Relaxed structures from a DFT study of these cases:
- the reaction N-H* + Mo(cht)(CO)3 → N-Mo(CO)3(cht·H)* (Mo(cht)(CO)3 = tricarbonyl(cycloheptatriene)molybdenum) on amorphous Si3N4 with 4.3 NH2 and 4.3 NH per nm²
- the reaction Mo(cht)(CO)3 → Mo(cht)(CO)2* + CO (Mo(cht)(CO)3 = tricarbonyl(cycloheptatriene)molybdenum) on amorphous Si3N4 with 4.3 NH2 and 4.3 NH per nm²
- tricarbonyl(cycloheptatriene)molybdenum adsorbed on amorphous Si3N4 with 4.3 NH2 and 4.3 NH per nm²

They can include metastable forms and reference structures, such as a clean host or a free molecule. Learned potentials proposed many of the starting structures, and made any amorphous part.

A slab (C10H36MoN46O3Si31), relaxed in r2SCAN+rVV10 with the first 39 atoms held:
127
Lattice="10.7284 0 0 0.5929 10.8538 0 0 0 30" pbc="T T F"
H 2.188 4.547 6
H 5.754 2.33 6.18
H 10.494 4.26 6.169
H 3.997 7.335 6.398
H 6.981 8.052 6.418
H 3.483 2.948 6.589
H 6.258 10.457 6.727
H 5.228 4.858 6.786
Si 1.007 4.578 6.898
H 1.956 8.568 7.009
H 10.335 1.802 7.178
N 3.734 6.919 7.282
Si 5.192 1.868 7.478
N 3.711 2.662 7.536
N 8.811 6.255 7.483
H 2.967 10.382 7.474
N 5.474 0.144 7.553
H 8.732 0.884 7.606
H 11.187 8.916 7.608
N 0.959 6.191 7.706
Si 7.428 7.49 7.714
N 8.138 0.096 7.828
Si 4.791 5.75 7.882
Si 2.231 7.385 7.867
N 10.335 8.554 8.019
N 1.193 3.546 8.276
Si 10.277 6.88 8.401
N 3.258 10.443 8.433
Si 10.619 2.415 8.501
N 6.178 6.616 8.522
Si 6.696 0.455 8.708
N 6.376 2.136 8.84
Si 2.89 3.427 8.774
Si 9.291 9.658 8.783
Si 8.696 4.95 8.914
N 7.897 8.588 8.904
N 9.094 3.269 8.985
N 3.942 4.813 9.137
N 2.371 7.853 9.543
Si 2.265 0.795 9.616
N 0.544 1.14 9.56
Si 3.485 9.26 9.629
Si 7.495 3.03 9.839
N 9.798 5.965 9.787
N 7.275 4.742 9.894
N 3.078 2.262 10
N 4.98 8.623 9.993
Si 6.636 8.921 10.036
Si 6.422 6.2 10.218
N 7.102 10.532 10.343
N 9.647 10.535 10.307
Si 3.918 5.092 10.824
N 3.432 10.558 10.807
Si 10.529 0.271 10.893
Si 1.967 7.064 11.099
N 7.02 7.599 11.111
N 5.011 6.279 11.249
N 2.292 5.341 11.268
Si 10.037 5.743 11.447
N 7.782 2.458 11.46
Si 8.431 10.346 11.502
Si 3.651 2.448 11.627
N 4.635 3.789 11.599
Si 4.711 7.943 11.613
N 0.97 9.681 11.595
N 10.52 4.11 11.816
N 0.386 7.049 11.76
N 3.038 7.996 12.132
N 4.741 1.266 12.243
N 10.48 1.353 12.268
Si 9.433 2.771 12.274
N 8.975 8.868 12.341
Si 4.376 10.705 12.267
Si 1.455 4.257 12.391
Si 10.646 8.577 12.41
Si 6.447 1.772 12.541
H 5.092 4.011 12.478
N 8.728 6.032 12.514
Si 7.934 7.524 12.537
N 2.224 2.7 12.589
N 5.245 9.272 12.602
Si 2.146 9.371 12.826
N 7.381 0.384 12.897
Si 1.267 1.401 13.237
H 8.575 5.334 13.233
N 2.94 10.832 13.313
H 5.878 9.157 13.387
H 7.861 10.663 13.721
N 6.184 2.874 13.833
N 9.006 3.194 13.91
N 0.863 8.817 13.866
N 1.543 4.967 13.959
N 7.101 7.724 14.046
H 1.029 5.824 14.113
H 6.953 3.407 14.212
H 6.404 7.032 14.296
H 8.616 2.407 14.419
H 9.856 3.446 14.409
H 5.449 2.666 14.493
H 3.221 6.853 14.471
H 0.939 8.16 14.629
H 1.398 4.332 14.733
N 0.771 1.829 14.831
H 4.686 5.05 14.793
H 7.73 7.834 14.832
H 10.752 1.253 15.197
C 3.93 6.96 15.284
H 1.526 1.838 15.508
C 4.779 5.887 15.479
H 3.362 9.006 15.514
H 5.094 8.749 15.586
C 4.128 8.328 15.891
H 6.282 4.796 16.558
C 5.661 5.685 16.596
O 0.523 6.592 16.684
O 2.94 2.798 16.907
C 1.59 6.28 17.003
C 3.113 3.935 17.065
Mo 3.469 5.826 17.409
C 4.026 8.246 17.391
C 5.72 6.419 17.793
H 3.378 8.954 17.893
C 4.896 7.528 18.186
H 6.376 6.022 18.558
H 4.897 7.741 19.249
C 3.012 5.384 19.283
O 2.743 5.078 20.361

A slab (C10H36MoN46O3Si31), relaxed in r2SCAN+rVV10 with the first 39 atoms held:
127
Lattice="10.7284 0 0 0.5929 10.8538 0 0 0 30" pbc="T T F"
H 2.188 4.547 6
H 5.754 2.33 6.18
H 10.494 4.26 6.169
H 3.997 7.335 6.398
H 6.981 8.052 6.418
H 3.483 2.948 6.589
H 6.258 10.457 6.727
H 5.228 4.858 6.786
Si 1.007 4.578 6.898
H 1.956 8.568 7.009
H 10.335 1.802 7.178
N 3.734 6.919 7.282
Si 5.192 1.868 7.478
N 3.711 2.662 7.536
N 8.811 6.255 7.483
H 2.967 10.382 7.474
N 5.474 0.144 7.553
H 8.732 0.884 7.606
H 11.187 8.916 7.608
N 0.959 6.191 7.706
Si 7.428 7.49 7.714
N 8.138 0.096 7.828
Si 4.791 5.75 7.882
Si 2.231 7.385 7.867
N 10.335 8.554 8.019
N 1.193 3.546 8.276
Si 10.277 6.88 8.401
N 3.258 10.443 8.433
Si 10.619 2.415 8.501
N 6.178 6.616 8.522
Si 6.696 0.455 8.708
N 6.376 2.136 8.84
Si 2.89 3.427 8.774
Si 9.291 9.658 8.783
Si 8.696 4.95 8.914
N 7.897 8.588 8.904
N 9.094 3.269 8.985
N 3.942 4.813 9.137
N 2.371 7.853 9.543
Si 2.266 0.797 9.619
N 0.543 1.139 9.559
Si 3.488 9.259 9.626
Si 7.5 3.027 9.843
N 9.792 5.97 9.778
N 7.277 4.74 9.898
N 3.069 2.271 10.015
N 4.982 8.622 9.994
Si 6.639 8.917 10.039
Si 6.423 6.198 10.215
N 7.101 10.531 10.344
N 9.646 10.528 10.314
Si 3.918 5.089 10.825
N 3.438 10.558 10.804
Si 10.527 0.276 10.897
Si 1.969 7.059 11.1
N 7.027 7.59 11.105
N 5.011 6.278 11.245
N 2.299 5.335 11.289
Si 10.031 5.75 11.43
N 7.799 2.456 11.462
Si 8.425 10.338 11.508
Si 3.649 2.455 11.646
N 4.639 3.792 11.613
Si 4.71 7.94 11.611
N 0.966 9.687 11.6
N 11.107 7.058 11.732
N 10.508 4.109 11.761
N 3.04 7.989 12.135
N 4.741 1.273 12.258
N 10.501 1.365 12.273
Si 9.444 2.774 12.27
Si 4.39 10.704 12.257
Si 1.409 4.254 12.384
Si 10.64 8.575 12.405
N 8.963 8.861 12.363
H 5.061 4.051 12.498
N 8.751 6.04 12.525
Si 7.919 7.513 12.547
Si 6.46 1.776 12.559
N 2.219 2.72 12.625
N 5.261 9.273 12.589
Si 2.148 9.359 12.817
N 7.387 0.381 12.894
Si 1.297 1.383 13.246
H 8.54 5.303 13.188
N 2.949 10.822 13.299
H 5.806 9.126 13.433
H 7.895 10.686 13.737
N 6.26 2.821 13.882
N 9.089 3.261 13.897
N 0.867 8.796 13.86
N 1.17 4.89 13.966
H 0.605 5.728 14.019
N 7.028 7.64 14.032
H 6.931 3.536 14.111
H 6.335 6.924 14.222
H 9.842 3.777 14.346
H 5.377 2.938 14.35
H 8.627 2.63 14.538
H 1.979 4.996 14.561
H 0.993 8.078 14.56
H 7.611 7.736 14.854
N 0.845 1.494 14.953
H 10.709 2.015 15.059
H 0.631 0.528 15.219
O 3.942 4.217 15.221
H 4.031 0.183 15.631
H 3.06 9.134 15.704
C 3.262 3.43 15.767
C 2.91 9.948 16.406
C 3.39 0.077 16.501
Mo 2.184 2.253 16.829
C 0.878 3.708 16.938
H 0.962 9.305 16.882
O 10.86 4.591 17.031
C 1.738 10.042 17.065
C 3.804 0.625 17.699
H 4.755 1.141 17.746
C 0.818 0.304 17.948
H 10.506 0.611 18.006
C 3.085 3.156 18.295
C 1.694 0.817 18.864
C 3.096 0.27 18.984
O 3.626 3.747 19.133
H 3.665 10.035 19.126
H 1.339 1.527 19.601
H 3.605 0.722 19.834

A slab (C10H36MoN46O3Si31), relaxed in r2SCAN+rVV10 with the first 39 atoms held:
127
Lattice="10.7284 0 0 0.5929 10.8538 0 0 0 30" pbc="T T F"
H 2.188 4.547 6
H 5.754 2.33 6.18
H 10.494 4.26 6.169
H 3.997 7.335 6.398
H 6.981 8.052 6.418
H 3.483 2.948 6.589
H 6.258 10.457 6.727
H 5.228 4.858 6.786
Si 1.007 4.578 6.898
H 1.956 8.568 7.009
H 10.335 1.802 7.178
N 3.734 6.919 7.282
Si 5.192 1.868 7.478
N 3.711 2.662 7.536
N 8.811 6.255 7.483
H 2.967 10.382 7.474
N 5.474 0.144 7.553
H 8.732 0.884 7.606
H 11.187 8.916 7.608
N 0.959 6.191 7.706
Si 7.428 7.49 7.714
N 8.138 0.096 7.828
Si 4.791 5.75 7.882
Si 2.231 7.385 7.867
N 10.335 8.554 8.019
N 1.193 3.546 8.276
Si 10.277 6.88 8.401
N 3.258 10.443 8.433
Si 10.619 2.415 8.501
N 6.178 6.616 8.522
Si 6.696 0.455 8.708
N 6.376 2.136 8.84
Si 2.89 3.427 8.774
Si 9.291 9.658 8.783
Si 8.696 4.95 8.914
N 7.897 8.588 8.904
N 9.094 3.269 8.985
N 3.942 4.813 9.137
N 2.371 7.853 9.543
Si 2.264 0.795 9.617
N 0.543 1.14 9.561
Si 3.485 9.26 9.629
Si 7.496 3.029 9.838
N 9.799 5.964 9.787
N 7.274 4.741 9.893
N 3.078 2.262 9.999
N 4.98 8.626 9.995
Si 6.638 8.92 10.037
Si 6.422 6.199 10.218
N 7.102 10.532 10.343
N 9.645 10.533 10.309
Si 3.917 5.093 10.823
N 3.43 10.558 10.808
Si 10.527 0.271 10.895
Si 1.964 7.065 11.097
N 7.022 7.596 11.108
N 5.01 6.28 11.249
N 2.292 5.342 11.267
Si 10.035 5.741 11.447
N 7.784 2.456 11.458
Si 8.429 10.344 11.504
Si 3.653 2.447 11.625
N 4.634 3.79 11.597
Si 4.711 7.944 11.611
N 0.969 9.679 11.593
N 10.522 4.108 11.815
N 11.112 7.049 11.759
N 3.036 7.996 12.131
N 4.742 1.266 12.242
N 10.482 1.352 12.272
Si 9.434 2.771 12.276
N 8.969 8.866 12.346
Si 4.378 10.703 12.267
Si 1.455 4.257 12.39
Si 10.642 8.577 12.41
Si 6.45 1.77 12.54
H 5.102 4.01 12.471
N 8.723 6.026 12.509
Si 7.929 7.519 12.54
N 2.226 2.698 12.588
N 5.252 9.271 12.601
Si 2.143 9.373 12.825
N 7.384 0.384 12.899
Si 1.268 1.401 13.238
H 8.583 5.335 13.238
N 2.942 10.831 13.316
H 5.817 9.133 13.433
H 7.848 10.658 13.716
N 6.183 2.869 13.829
N 9.002 3.199 13.908
N 0.861 8.819 13.863
N 1.554 4.973 13.952
H 1.096 5.864 14.09
N 7.098 7.702 14.054
H 6.935 3.424 14.213
H 3.387 6.981 14.274
H 6.431 6.986 14.318
H 8.601 2.421 14.421
H 9.846 3.457 14.412
H 5.427 2.68 14.468
H 0.922 8.175 14.638
H 1.37 4.361 14.737
H 4.398 4.939 14.712
N 0.778 1.846 14.829
H 7.745 7.826 14.824
H 10.756 1.285 15.211
C 3.975 6.946 15.185
C 4.598 5.716 15.443
H 1.522 1.883 15.515
H 3.167 8.839 15.742
C 3.91 8.101 16.032
C 5.318 5.325 16.622
O 10.972 6.811 16.634
H 5.477 4.256 16.726
C 1.358 6.632 16.901
H 6.661 7.907 17
C 4.552 8.296 17.238
Mo 3.237 6.209 17.273
O 2.152 3.288 17.45
C 2.574 4.366 17.419
C 5.668 6.117 17.697
C 5.832 7.616 17.658
H 4.242 9.161 17.814
H 6.062 5.602 18.565
H 6.095 7.959 18.658
C 2.948 6.514 19.218
O 2.831 6.719 20.344

A slab (C10H36MoN46O3Si31), relaxed in r2SCAN+rVV10 with the first 39 atoms held:
127
Lattice="10.7284 0 0 0.5929 10.8538 0 0 0 30" pbc="T T F"
H 2.188 4.547 6
H 5.754 2.33 6.18
H 10.494 4.26 6.169
H 3.997 7.335 6.398
H 6.981 8.052 6.418
H 3.483 2.948 6.589
H 6.258 10.457 6.727
H 5.228 4.858 6.786
Si 1.007 4.578 6.898
H 1.956 8.568 7.009
H 10.335 1.802 7.178
N 3.734 6.919 7.282
Si 5.192 1.868 7.478
N 3.711 2.662 7.536
N 8.811 6.255 7.483
H 2.967 10.382 7.474
N 5.474 0.144 7.553
H 8.732 0.884 7.606
H 11.187 8.916 7.608
N 0.959 6.191 7.706
Si 7.428 7.49 7.714
N 8.138 0.096 7.828
Si 4.791 5.75 7.882
Si 2.231 7.385 7.867
N 10.335 8.554 8.019
N 1.193 3.546 8.276
Si 10.277 6.88 8.401
N 3.258 10.443 8.433
Si 10.619 2.415 8.501
N 6.178 6.616 8.522
Si 6.696 0.455 8.708
N 6.376 2.136 8.84
Si 2.89 3.427 8.774
Si 9.291 9.658 8.783
Si 8.696 4.95 8.914
N 7.897 8.588 8.904
N 9.094 3.269 8.985
N 3.942 4.813 9.137
N 2.371 7.853 9.543
Si 2.264 0.795 9.617
N 0.543 1.14 9.561
Si 3.485 9.261 9.629
Si 7.496 3.029 9.838
N 9.799 5.964 9.787
N 7.274 4.741 9.893
N 3.077 2.262 9.999
N 4.98 8.626 9.996
Si 6.638 8.92 10.037
Si 6.422 6.199 10.218
N 7.102 10.532 10.343
N 9.646 10.532 10.309
Si 3.918 5.093 10.823
N 3.43 10.558 10.808
Si 10.527 0.271 10.895
Si 1.964 7.064 11.097
N 7.022 7.596 11.108
N 5.01 6.28 11.249
N 2.292 5.341 11.268
Si 10.035 5.741 11.447
N 7.784 2.456 11.458
Si 8.429 10.343 11.504
Si 3.653 2.447 11.625
N 4.634 3.79 11.597
Si 4.71 7.944 11.611
N 0.969 9.679 11.594
N 10.522 4.108 11.815
N 11.112 7.049 11.76
N 3.036 7.996 12.131
N 4.742 1.265 12.242
N 10.482 1.352 12.272
Si 9.434 2.77 12.276
N 8.97 8.865 12.347
Si 4.378 10.703 12.267
Si 1.455 4.257 12.39
Si 10.642 8.577 12.411
Si 6.451 1.769 12.539
H 5.104 4.01 12.47
N 8.723 6.025 12.509
Si 7.929 7.518 12.54
N 2.226 2.698 12.589
N 5.252 9.271 12.601
Si 2.143 9.372 12.826
N 7.384 0.383 12.899
Si 1.269 1.401 13.238
H 8.583 5.334 13.238
N 2.943 10.83 13.316
H 5.816 9.132 13.434
H 7.85 10.658 13.716
N 6.184 2.868 13.829
N 9.002 3.199 13.907
N 0.861 8.818 13.864
N 1.553 4.972 13.953
H 1.095 5.863 14.093
N 7.098 7.702 14.054
H 6.935 3.423 14.214
H 3.389 6.973 14.273
H 6.433 6.985 14.32
H 8.602 2.421 14.421
H 9.847 3.457 14.411
H 5.427 2.678 14.467
H 0.924 8.174 14.639
H 1.374 4.361 14.738
H 4.391 4.922 14.695
N 0.778 1.846 14.829
H 7.745 7.831 14.824
H 10.757 1.283 15.212
C 3.983 6.929 15.18
C 4.6 5.694 15.428
H 1.523 1.882 15.515
H 3.193 8.826 15.749
C 3.932 8.082 16.032
C 5.324 5.294 16.602
O 10.989 6.796 16.647
H 5.478 4.223 16.7
C 1.376 6.613 16.905
H 6.688 7.865 16.991
C 4.581 8.268 17.235
Mo 3.254 6.185 17.271
C 2.583 4.348 17.423
O 2.154 3.273 17.466
C 5.857 7.577 17.649
C 5.684 6.078 17.68
H 4.281 9.134 17.815
H 6.081 5.556 18.542
H 6.124 7.912 18.651
C 2.967 6.477 19.218
O 2.844 6.666 20.346

A slab (C10H36MoN46O3Si31), relaxed in r2SCAN+rVV10 with the first 39 atoms held:
127
Lattice="10.7284 0 0 0.5929 10.8538 0 0 0 30" pbc="T T F"
H 2.188 4.547 6
H 5.754 2.33 6.18
H 10.494 4.26 6.169
H 3.997 7.335 6.398
H 6.981 8.052 6.418
H 3.483 2.948 6.589
H 6.258 10.457 6.727
H 5.228 4.858 6.786
Si 1.007 4.578 6.898
H 1.956 8.568 7.009
H 10.335 1.802 7.178
N 3.734 6.919 7.282
Si 5.192 1.868 7.478
N 3.711 2.662 7.536
N 8.811 6.255 7.483
H 2.967 10.382 7.474
N 5.474 0.144 7.553
H 8.732 0.884 7.606
H 11.187 8.916 7.608
N 0.959 6.191 7.706
Si 7.428 7.49 7.714
N 8.138 0.096 7.828
Si 4.791 5.75 7.882
Si 2.231 7.385 7.867
N 10.335 8.554 8.019
N 1.193 3.546 8.276
Si 10.277 6.88 8.401
N 3.258 10.443 8.433
Si 10.619 2.415 8.501
N 6.178 6.616 8.522
Si 6.696 0.455 8.708
N 6.376 2.136 8.84
Si 2.89 3.427 8.774
Si 9.291 9.658 8.783
Si 8.696 4.95 8.914
N 7.897 8.588 8.904
N 9.094 3.269 8.985
N 3.942 4.813 9.137
N 2.371 7.853 9.543
Si 2.256 0.797 9.612
N 0.537 1.143 9.565
Si 3.473 9.262 9.639
Si 7.491 3.032 9.845
N 9.795 5.971 9.788
N 7.277 4.75 9.901
N 3.075 2.262 9.996
N 4.975 8.64 9.991
Si 6.624 8.93 10.009
Si 6.405 6.202 10.219
N 7.101 10.533 10.34
N 9.649 10.528 10.299
Si 3.916 5.079 10.823
N 3.4 10.564 10.81
Si 10.525 0.266 10.898
Si 2 7.069 11.109
N 4.995 6.272 11.232
N 6.936 7.64 11.15
N 2.299 5.337 11.272
Si 10.054 5.746 11.446
N 7.769 2.458 11.467
Si 8.435 10.304 11.485
Si 3.642 2.437 11.624
N 4.636 3.775 11.604
Si 4.781 7.947 11.629
N 0.96 9.674 11.603
N 10.523 4.105 11.802
N 0.414 7.04 11.758
N 3.076 8.02 12.135
N 4.721 1.243 12.231
N 10.455 1.347 12.277
Si 9.424 2.779 12.27
N 8.972 8.825 12.297
Si 4.326 10.7 12.281
Si 1.455 4.254 12.39
Si 10.642 8.555 12.403
Si 6.426 1.741 12.535
H 5.066 4.022 12.488
N 8.76 6.043 12.522
N 2.213 2.688 12.583
Si 7.907 7.497 12.558
N 5.219 9.281 12.701
Si 2.131 9.359 12.838
H 6.185 9.568 12.836
N 7.277 0.285 12.862
H 8.499 5.279 13.138
Si 1.245 1.402 13.242
N 2.906 10.829 13.325
H 8.147 10.818 13.776
N 6.199 2.776 13.874
N 8.991 3.245 13.889
N 0.845 8.797 13.867
N 1.548 4.961 13.955
N 7.019 7.446 14.012
H 1.056 5.83 14.108
H 6.865 3.472 14.167
H 6.241 8.046 14.23
H 8.53 2.524 14.433
H 9.834 3.494 14.399
H 5.379 2.688 14.453
H 3.146 7.054 14.55
H 0.912 8.138 14.63
H 1.396 4.333 14.733
N 0.755 1.85 14.83
H 7.489 7.118 14.843
H 4.741 5.369 14.855
H 10.733 1.29 15.212
C 3.796 7.17 15.41
H 1.513 1.876 15.503
C 4.721 6.164 15.594
H 3.059 9.152 15.704
H 4.797 9.038 15.845
C 3.86 8.518 16.086
O 0.357 6.488 16.645
O 3.066 2.884 16.705
H 6.25 5.136 16.692
C 5.56 5.972 16.742
C 3.136 4.014 16.963
C 1.433 6.237 16.989
Mo 3.323 5.897 17.448
C 3.696 8.353 17.574
C 5.5 6.637 17.977
H 2.971 8.984 18.075
C 4.576 7.66 18.379
H 6.148 6.25 18.754
C 2.837 5.296 19.269
H 4.507 7.817 19.45
O 2.553 4.901 20.315

A slab (C10H36MoN46O3Si31), relaxed in r2SCAN+rVV10 with the first 39 atoms held:
127
Lattice="10.7284 0 0 0.5929 10.8538 0 0 0 30" pbc="T T F"
H 2.188 4.547 6
H 5.754 2.33 6.18
H 10.494 4.26 6.169
H 3.997 7.335 6.398
H 6.981 8.052 6.418
H 3.483 2.948 6.589
H 6.258 10.457 6.727
H 5.228 4.858 6.786
Si 1.007 4.578 6.898
H 1.956 8.568 7.009
H 10.335 1.802 7.178
N 3.734 6.919 7.282
Si 5.192 1.868 7.478
N 3.711 2.662 7.536
N 8.811 6.255 7.483
H 2.967 10.382 7.474
N 5.474 0.144 7.553
H 8.732 0.884 7.606
H 11.187 8.916 7.608
N 0.959 6.191 7.706
Si 7.428 7.49 7.714
N 8.138 0.096 7.828
Si 4.791 5.75 7.882
Si 2.231 7.385 7.867
N 10.335 8.554 8.019
N 1.193 3.546 8.276
Si 10.277 6.88 8.401
N 3.258 10.443 8.433
Si 10.619 2.415 8.501
N 6.178 6.616 8.522
Si 6.696 0.455 8.708
N 6.376 2.136 8.84
Si 2.89 3.427 8.774
Si 9.291 9.658 8.783
Si 8.696 4.95 8.914
N 7.897 8.588 8.904
N 9.094 3.269 8.985
N 3.942 4.813 9.137
N 2.371 7.853 9.543
Si 2.25 0.791 9.618
N 0.527 1.13 9.572
Si 3.486 9.26 9.628
Si 7.495 3.032 9.84
N 9.796 5.97 9.785
N 7.277 4.746 9.894
N 3.067 2.258 9.996
N 4.984 8.629 9.984
Si 6.64 8.925 10.035
Si 6.429 6.206 10.216
N 7.113 10.532 10.349
N 9.656 10.477 10.331
Si 3.928 5.092 10.825
N 3.403 10.551 10.812
Si 10.517 0.263 10.922
Si 1.977 7.057 11.094
N 7.028 7.607 11.112
N 5.018 6.284 11.243
N 2.302 5.337 11.274
Si 10.031 5.743 11.442
N 7.785 2.466 11.455
Si 8.429 10.301 11.53
Si 3.654 2.454 11.616
N 4.646 3.788 11.59
Si 4.724 7.948 11.605
N 0.939 9.701 11.72
N 10.516 4.109 11.791
N 0.394 7.041 11.753
N 3.05 7.995 12.116
N 4.734 1.269 12.227
N 10.475 1.366 12.282
Si 9.424 2.782 12.273
Si 4.37 10.713 12.26
Si 1.441 4.26 12.382
N 8.979 8.838 12.425
Si 6.448 1.763 12.534
H 5.103 3.996 12.475
N 8.745 6.029 12.53
Si 10.65 8.533 12.464
N 2.23 2.714 12.586
Si 7.906 7.499 12.57
N 5.236 9.284 12.594
N 7.329 0.343 12.878
Si 2.181 9.346 12.855
Si 1.266 1.419 13.235
H 8.542 5.301 13.207
H 5.91 9.188 13.346
N 2.932 10.842 13.321
N 6.196 2.868 13.815
H 8.1 10.838 13.804
N 9.008 3.216 13.902
N 0.986 8.57 13.938
N 1.431 4.961 13.971
H 6.169 6.937 14.045
N 6.937 7.597 13.993
H 1.312 7.624 14.128
H 6.964 3.41 14.186
H 0.677 5.614 14.151
H 9.833 3.552 14.387
H 8.645 2.449 14.459
H 5.473 2.67 14.488
H 1.401 4.245 14.688
N 0.81 1.888 14.832
H 7.459 7.521 14.858
H 4.452 8.988 15.064
H 10.722 1.445 15.23
H 3.767 6.68 15.22
H 1.558 1.868 15.512
O 8.635 0.33 15.619
C 3.643 8.72 15.736
C 3.271 7.428 15.832
C 9.987 10.313 15.81
H 2.904 10.746 15.824
O 8.871 6.824 16.162
C 9.715 7.634 16.151
H 1.655 6.056 16.291
Mo 11.175 8.871 16.307
C 2.921 9.813 16.373
C 2.133 6.972 16.617
C 2.436 9.774 17.648
C 1.813 7.457 17.864
C 10.473 9.2 18.084
H 2.033 10.674 18.098
H 1.084 6.924 18.463
H 3.689 8.27 18.54
C 2.628 8.549 18.506
O 10 9.413 19.121
H 2.282 8.734 19.521

A slab (H28N46Si31), relaxed in r2SCAN+rVV10 with the first 39 atoms held:
105
Lattice="10.7284 0 0 0.5929 10.8538 0 0 0 30" pbc="T T F"
H 2.188 4.547 6
H 5.754 2.33 6.18
H 10.494 4.26 6.169
H 3.997 7.335 6.398
H 6.981 8.052 6.418
H 3.483 2.948 6.589
H 6.258 10.457 6.727
H 5.228 4.858 6.786
Si 1.007 4.578 6.898
H 1.956 8.568 7.009
H 10.335 1.802 7.178
N 3.734 6.919 7.282
Si 5.192 1.868 7.478
N 3.711 2.662 7.536
N 8.811 6.255 7.483
H 2.967 10.382 7.474
N 5.474 0.144 7.553
H 8.732 0.884 7.606
H 11.187 8.916 7.608
N 0.959 6.191 7.706
Si 7.428 7.49 7.714
N 8.138 0.096 7.828
Si 4.791 5.75 7.882
Si 2.231 7.385 7.867
N 10.335 8.554 8.019
N 1.193 3.546 8.276
Si 10.277 6.88 8.401
N 3.258 10.443 8.433
Si 10.619 2.415 8.501
N 6.178 6.616 8.522
Si 6.696 0.455 8.708
N 6.376 2.136 8.84
Si 2.89 3.427 8.774
Si 9.291 9.658 8.783
Si 8.696 4.95 8.914
N 7.897 8.588 8.904
N 9.094 3.269 8.985
N 3.942 4.813 9.137
N 2.371 7.853 9.543
Si 2.255 0.796 9.612
N 0.534 1.143 9.567
Si 3.473 9.262 9.639
Si 7.492 3.033 9.843
N 9.796 5.969 9.789
N 7.276 4.75 9.899
N 3.076 2.262 9.994
N 4.974 8.641 9.991
Si 6.623 8.929 10.009
Si 6.405 6.203 10.218
N 7.101 10.532 10.34
N 9.648 10.519 10.304
Si 3.915 5.084 10.821
N 3.396 10.565 10.811
Si 10.522 0.264 10.9
Si 1.999 7.075 11.111
N 6.942 7.638 11.145
N 4.995 6.275 11.228
N 2.299 5.343 11.275
N 7.771 2.461 11.465
Si 10.055 5.749 11.45
Si 8.432 10.297 11.488
Si 3.641 2.437 11.621
N 4.633 3.779 11.61
Si 4.778 7.948 11.632
N 0.957 9.677 11.617
N 10.529 4.109 11.814
N 0.411 7.046 11.758
N 3.075 8.022 12.14
N 4.719 1.245 12.226
N 10.451 1.351 12.277
Si 9.423 2.784 12.27
N 8.963 8.821 12.316
Si 4.325 10.7 12.278
Si 1.464 4.259 12.395
Si 10.638 8.555 12.413
Si 6.425 1.742 12.529
H 5.026 4.055 12.501
N 8.757 6.04 12.526
N 2.209 2.684 12.575
Si 7.895 7.489 12.563
N 5.222 9.285 12.694
Si 2.133 9.356 12.85
H 6.186 9.574 12.833
N 7.271 0.284 12.858
H 8.513 5.271 13.142
Si 1.244 1.399 13.23
N 2.907 10.833 13.327
H 8.154 10.838 13.775
N 6.221 2.738 13.904
N 8.986 3.256 13.883
N 0.844 8.796 13.876
N 1.6 4.966 13.956
N 6.975 7.413 14.001
H 6.789 3.549 14.088
H 1.295 5.921 14.073
H 6.218 8.036 14.234
H 8.45 2.589 14.424
H 5.318 2.768 14.35
H 9.824 3.477 14.413
H 0.942 8.132 14.629
H 1.344 4.391 14.746
N 0.76 1.847 14.831
H 7.403 7.007 14.818
H 10.697 1.318 15.176
H 1.513 1.742 15.502
